Relaxed structures from a DFT study of these cases:
- Zn on Cu's site in CuAl2 (I4/mcm)
- Zn on Al's site in CuAl2 (I4/mcm)

They can include metastable forms and reference structures, such as a clean host or a free molecule. Learned potentials proposed many of the starting structures, and made any amorphous part.

A periodic cell (Al128Cu63Zn), relaxed in r2SCAN:
192
Lattice="-12.0028 0 -9.6007 0 12.0028 -9.6007 12.0028 0 -9.6007" pbc="T T T"
Al 0.954 8.047 -24
Al -0.957 9.961 -24.005
Al -3.955 11.049 -24
Al 2.042 11.046 -24.005
Cu 0 6.004 -22.802
Cu -2.999 9.003 -22.8
Cu 3 9.003 -22.8
Al 2.043 6.96 -21.602
Al -0.956 8.047 -21.601
Al -5.043 9.96 -21.602
Al 0.956 9.959 -21.602
Al -2.043 11.047 -21.602
Al 3.956 11.047 -21.601
Cu 0 6.002 -20.402
Cu -3 9.003 -20.402
Cu 3 9.003 -20.402
Al 0.977 2.102 -19.172
Al -0.965 3.964 -19.202
Al -3.958 5.053 -19.201
Al 2.046 5.05 -19.2
Al -2.043 6.96 -19.202
Al 3.958 6.959 -19.202
Al -5.044 8.045 -19.202
Al 0.956 8.047 -19.202
Al 6.95 8.044 -19.201
Al -6.953 9.957 -19.2
Al -0.956 9.959 -19.201
Al 5.043 9.96 -19.202
Al -9.901 11.026 -19.172
Al -3.956 11.047 -19.202
Al 2.043 11.047 -19.201
Al 8.039 11.037 -19.202
Cu 0 0 -18.017
Cu -3.008 3.016 -17.995
Cu 3.016 3.008 -17.995
Cu -6.001 6.001 -18.001
Cu 0 6.004 -18.001
Cu 6.001 6.001 -18.001
Cu -8.994 8.987 -17.995
Cu -3 9.003 -18.003
Cu 2.999 9.003 -18.003
Cu 8.987 8.994 -17.995
Al -3.959 0.96 -16.797
Al 2.048 0.954 -16.804
Al -0.954 2.048 -16.804
Al -5.049 3.959 -16.798
Al 0.96 3.959 -16.797
Al -2.043 5.05 -16.797
Al 3.959 5.049 -16.798
Al -3.958 6.958 -16.803
Al 2.045 6.959 -16.803
Al 8.044 6.954 -16.798
Al -6.954 8.044 -16.798
Al -0.954 8.047 -16.803
Al 5.045 8.045 -16.803
Al 11.043 8.043 -16.797
Al -11.048 9.955 -16.804
Al -5.043 9.958 -16.803
Al 0.957 9.961 -16.798
Al 6.953 9.959 -16.797
Al -8.043 11.043 -16.797
Al -2.042 11.046 -16.798
Al 3.955 11.049 -16.803
Al 9.955 11.048 -16.804
Cu 0 0 -15.607
Cu -3 3.003 -15.598
Cu 3.003 3 -15.598
Cu -6.001 6.001 -15.601
Cu 0.002 6.001 -15.601
Cu 6.001 6.001 -15.601
Cu -9.003 8.999 -15.598
Cu -3 8.999 -15.605
Cu 3.003 9.003 -15.605
Cu 8.999 9.003 -15.598
Cu -6.001 12 -15.601
Al -2.042 0.957 -14.405
Al 3.955 0.954 -14.4
Al -5.043 2.045 -14.399
Al 0.957 2.042 -14.405
Al 6.953 2.043 -14.405
Al -6.954 3.959 -14.404
Al -0.954 3.955 -14.4
Al 5.045 3.958 -14.399
Al -9.959 5.05 -14.405
Al -3.958 5.045 -14.399
Al 2.045 5.043 -14.399
Al 8.044 5.049 -14.404
Al -8.045 6.958 -14.399
Al -2.043 6.953 -14.405
Al 3.959 6.954 -14.404
Al 9.958 6.959 -14.399
Al -5.049 8.044 -14.404
Al 0.96 8.043 -14.405
Al 6.958 8.045 -14.399
Al -6.959 9.958 -14.399
Al -0.954 9.955 -14.398
Al 5.05 9.959 -14.405
Al -3.959 11.043 -14.405
Al 2.048 11.048 -14.398
Cu -5.999 0 -13.201
Cu 0 0 -13.202
Cu 5.999 0 -13.201
Cu -8.994 3.016 -13.208
Cu -3 2.999 -13.2
Cu 2.999 3 -13.2
Cu 8.987 3.008 -13.208
Cu -6.001 6.001 -13.201
Cu 0 5.999 -13.201
Cu 6.001 6.001 -13.201
Cu -3.008 8.987 -13.208
Cu 3.016 8.994 -13.208
Al -9.901 0.977 -12.031
Al -3.956 0.956 -12
Al 2.043 0.956 -12.001
Al 8.039 0.965 -12.001
Al -6.953 2.046 -12.003
Al -0.956 2.043 -12.001
Al 5.043 2.043 -12.001
Al 11.026 2.102 -12.031
Al -11.037 3.964 -12.001
Al -5.044 3.958 -12
Al 0.956 3.956 -12
Al 6.95 3.958 -12.002
Al -2.043 5.043 -12.001
Al 3.958 5.044 -12
Al -8.044 5.053 -12.002
Al 9.957 5.05 -12.003
Al -3.958 6.95 -12.002
Al 2.046 6.953 -12.003
Al 8.045 6.959 -12
Al -6.959 8.045 -12
Al -0.965 8.039 -12.001
Al 5.053 8.044 -12.002
Al 0.977 9.901 -12.031
Al -5.05 9.957 -12.003
Al -2.102 11.026 -12.031
Al 3.964 11.037 -12.001
Cu -6.001 0 -10.801
Cu 0 0 -10.801
Cu 6.001 0 -10.801
Cu -8.994 3.008 -10.801
Cu -3 3 -10.801
Cu 3 3 -10.801
Cu 8.994 3.008 -10.801
Cu -6.001 6.001 -10.801
Cu 0 6.001 -10.801
Cu 6.001 6.001 -10.801
Cu -3.008 8.994 -10.801
Cu 3.008 8.994 -10.801
Al -8.039 0.965 -9.601
Al -2.043 0.956 -9.6
Al 3.956 0.956 -9.601
Al 9.901 0.977 -9.571
Al -5.043 2.043 -9.601
Al 0.956 2.043 -9.6
Al 6.953 2.046 -9.599
Al -6.95 3.958 -9.6
Al -0.956 3.956 -9.601
Al 5.044 3.958 -9.601
Al -3.958 5.044 -9.601
Al 2.043 5.043 -9.601
Al -2.046 6.953 -9.599
Al 3.958 6.95 -9.6
Al 0.965 8.039 -9.601
Al -0.977 9.901 -9.571
Cu -5.999 0 -8.4
Cu 0 0 -8.399
Cu 5.999 0 -8.4
Cu -2.999 3 -8.402
Cu 3 2.999 -8.402
Cu 0 5.999 -8.4
Al -3.955 0.954 -7.202
Al 2.042 0.957 -7.197
Al -6.953 2.043 -7.196
Al -0.957 2.042 -7.197
Al 5.043 2.045 -7.202
Al -5.045 3.958 -7.203
Al 0.954 3.955 -7.202
Al -2.045 5.043 -7.202
Al 3.958 5.045 -7.203
Al 2.043 6.953 -7.196
Cu 0 0 -5.995
Cu 6.001 0.002 -6
Cu -3.003 3 -6.004
Cu 3 3.003 -6.004
Cu -0.002 6.001 -6
Al -2.048 0.954 -4.797
Al 3.959 0.96 -4.805
Al 0.954 2.048 -4.797
Al -0.96 3.959 -4.805
Cu 0 0 -3.585
Zn 0 0 -1.2

A periodic cell (Al127Cu64Zn), relaxed in r2SCAN:
192
Lattice="-12.0028 0 -9.6007 0 12.0028 -9.6007 12.0028 0 -9.6007" pbc="T T T"
Cu 0 12.001 -27.607
Al 0.956 8.048 -24.003
Al -0.955 9.958 -24.003
Al -3.956 11.047 -24.003
Al 2.043 11.045 -24.003
Cu 0 6.004 -22.803
Cu -2.998 9.002 -22.803
Cu 3.001 9.002 -22.803
Al 0.957 3.961 -21.602
Al 2.044 6.959 -21.602
Al -0.954 8.048 -21.602
Al -5.041 9.959 -21.602
Al 0.957 9.959 -21.602
Al -2.043 11.046 -21.602
Al 3.955 11.045 -21.602
Cu 0 6.004 -20.401
Cu -2.998 9.002 -20.401
Cu 3.001 9.002 -20.4
Al 0.954 2.046 -19.202
Al -0.958 3.96 -19.2
Al -3.957 5.045 -19.201
Al 2.044 5.046 -19.2
Al -2.044 6.958 -19.199
Al 3.957 6.959 -19.201
Al -5.042 8.044 -19.2
Al 0.956 8.048 -19.2
Al 6.959 8.048 -19.202
Al -6.956 9.956 -19.202
Al -0.955 9.958 -19.2
Al 5.044 9.958 -19.2
Al -9.967 11.038 -19.224
Al -3.956 11.047 -19.2
Al 2.043 11.045 -19.2
Al 8.043 11.046 -19.201
Cu -3.001 3.002 -18.001
Cu 3 2.999 -18.003
Cu -6 6.001 -18.001
Cu 0 6.004 -17.999
Cu 6.001 6.002 -18.002
Cu -9.004 9.002 -18.006
Cu -2.999 9.002 -17.999
Cu 3 9.002 -17.998
Cu 9.004 9.003 -18.004
Al 2.043 0.954 -16.805
Al -0.956 2.043 -16.803
Al -5.045 3.957 -16.8
Al 0.955 3.956 -16.801
Al -2.044 5.046 -16.799
Al 3.958 5.043 -16.801
Al -3.956 6.958 -16.799
Al 2.046 6.957 -16.8
Al 8.047 6.958 -16.803
Al -6.959 8.046 -16.803
Al -0.954 8.048 -16.796
Al 5.044 8.046 -16.799
Al -11.044 9.961 -16.807
Al -5.046 9.957 -16.801
Al 0.959 9.961 -16.796
Al 6.957 9.957 -16.801
Al -8.048 11.046 -16.805
Al -2.045 11.048 -16.8
Al 3.955 11.046 -16.798
Al 9.957 11.048 -16.803
Cu 0 -0.001 -15.605
Cu -3 3 -15.601
Cu 3 2.998 -15.603
Cu -6.002 6.002 -15.601
Cu 0.001 6.003 -15.599
Cu 6.003 6.001 -15.602
Cu -9.003 9.002 -15.605
Cu -2.999 9.003 -15.599
Cu 2.999 9.002 -15.596
Cu 9.004 9.002 -15.604
Cu 0 12.001 -15.596
Al -2.043 0.957 -14.402
Al 3.955 0.955 -14.404
Al -5.045 2.045 -14.4
Al 0.956 2.043 -14.403
Al 6.956 2.044 -14.403
Al -6.957 3.957 -14.4
Al -0.954 3.958 -14.4
Al 5.045 3.955 -14.403
Al -9.958 5.046 -14.403
Al -3.957 5.045 -14.401
Al 2.044 5.042 -14.401
Al 8.046 5.045 -14.401
Al -8.045 6.959 -14.402
Al -2.045 6.957 -14.398
Al 3.958 6.953 -14.401
Al 9.959 6.958 -14.403
Al -5.044 8.048 -14.4
Al 0.961 8.048 -14.394
Al 6.961 8.044 -14.402
Al -6.959 9.958 -14.403
Al -0.954 9.963 -14.394
Al 5.047 9.956 -14.401
Al -3.96 11.046 -14.401
Al 2.036 11.038 -14.379
Cu -6 -0.001 -13.201
Cu 0 0 -13.202
Cu 5.998 -0.001 -13.202
Cu -9.003 3.002 -13.201
Cu -2.999 3.002 -13.201
Cu 3 2.997 -13.202
Cu 9 3.002 -13.202
Cu -6 6.003 -13.201
Cu 0.002 6.006 -13.2
Cu 6.003 5.999 -13.202
Cu -2.996 9.004 -13.2
Cu 3.016 8.99 -13.199
Al -3.956 0.957 -12.001
Al 2.043 0.954 -12.001
Al 8.038 0.96 -12.001
Al -6.959 2.043 -12.001
Al -0.955 2.045 -12.001
Al 5.044 2.043 -12.001
Al 11.043 2.053 -12.001
Al -5.046 3.956 -12.001
Al 0.957 3.958 -12.001
Al 6.956 3.956 -12.001
Al -8.045 5.046 -12.001
Al -2.043 5.048 -12.001
Al 3.961 5.037 -12.001
Al 9.959 5.046 -12.001
Al -3.954 6.959 -12.001
Al 2.054 6.954 -12.001
Al 8.046 6.958 -12.001
Al -6.957 8.048 -12.001
Al 5.054 8.043 -12.001
Al -0.942 8.06 -12.001
Al -5.044 9.959 -12.001
Zn 0.962 9.964 -12.001
Al 3.956 11.039 -12.001
Al -2.049 11.056 -12.001
Cu -6 -0.001 -10.801
Cu 0 0 -10.8
Cu 5.998 -0.001 -10.8
Cu -9.003 3.002 -10.801
Cu -2.999 3.002 -10.801
Cu 3 2.997 -10.8
Cu 9 3.002 -10.8
Cu -6 6.003 -10.801
Cu 0.002 6.006 -10.802
Cu 6.003 5.999 -10.8
Cu -2.996 9.004 -10.802
Cu 3.016 8.99 -10.803
Al -8.051 0.951 -9.605
Al -2.043 0.957 -9.6
Al 3.955 0.955 -9.598
Al 9.954 0.957 -9.601
Al -5.045 2.045 -9.602
Al 0.956 2.043 -9.599
Al 6.956 2.044 -9.599
Al -6.957 3.957 -9.602
Al -0.954 3.958 -9.602
Al 5.045 3.955 -9.599
Al -3.957 5.045 -9.601
Al 2.044 5.042 -9.601
Al -2.045 6.957 -9.604
Al 3.958 6.953 -9.601
Al 0.961 8.048 -9.607
Al -0.954 9.963 -9.607
Cu -6.003 -0.001 -8.402
Cu 0 -0.001 -8.397
Cu 5.999 -0.001 -8.399
Cu -3 3 -8.401
Cu 3 2.998 -8.399
Cu 0.001 6.003 -8.403
Al -3.959 0.957 -7.201
Al 2.043 0.954 -7.197
Al 8.044 0.957 -7.2
Al -6.957 2.045 -7.204
Al -0.956 2.043 -7.199
Al 5.045 2.045 -7.197
Al -5.045 3.957 -7.202
Al 0.955 3.956 -7.201
Al -2.044 5.046 -7.203
Al 3.958 5.043 -7.2
Al 2.046 6.957 -7.202
Al -0.954 8.048 -7.206
Cu -6.004 -0.001 -6.002
Cu 6 -0.001 -5.999
Cu -3.001 3.002 -6.001
Cu 3 2.999 -5.999
Cu 0 6.004 -6.003
Al -2.049 0.957 -4.8
Al 3.952 0.951 -4.796
Al 0.954 2.046 -4.8
Al -0.958 3.96 -4.801
Cu -0.012 0.015 -3.598
Al 2.037 0.955 -2.4
Cu -0.012 0.015 -1.202
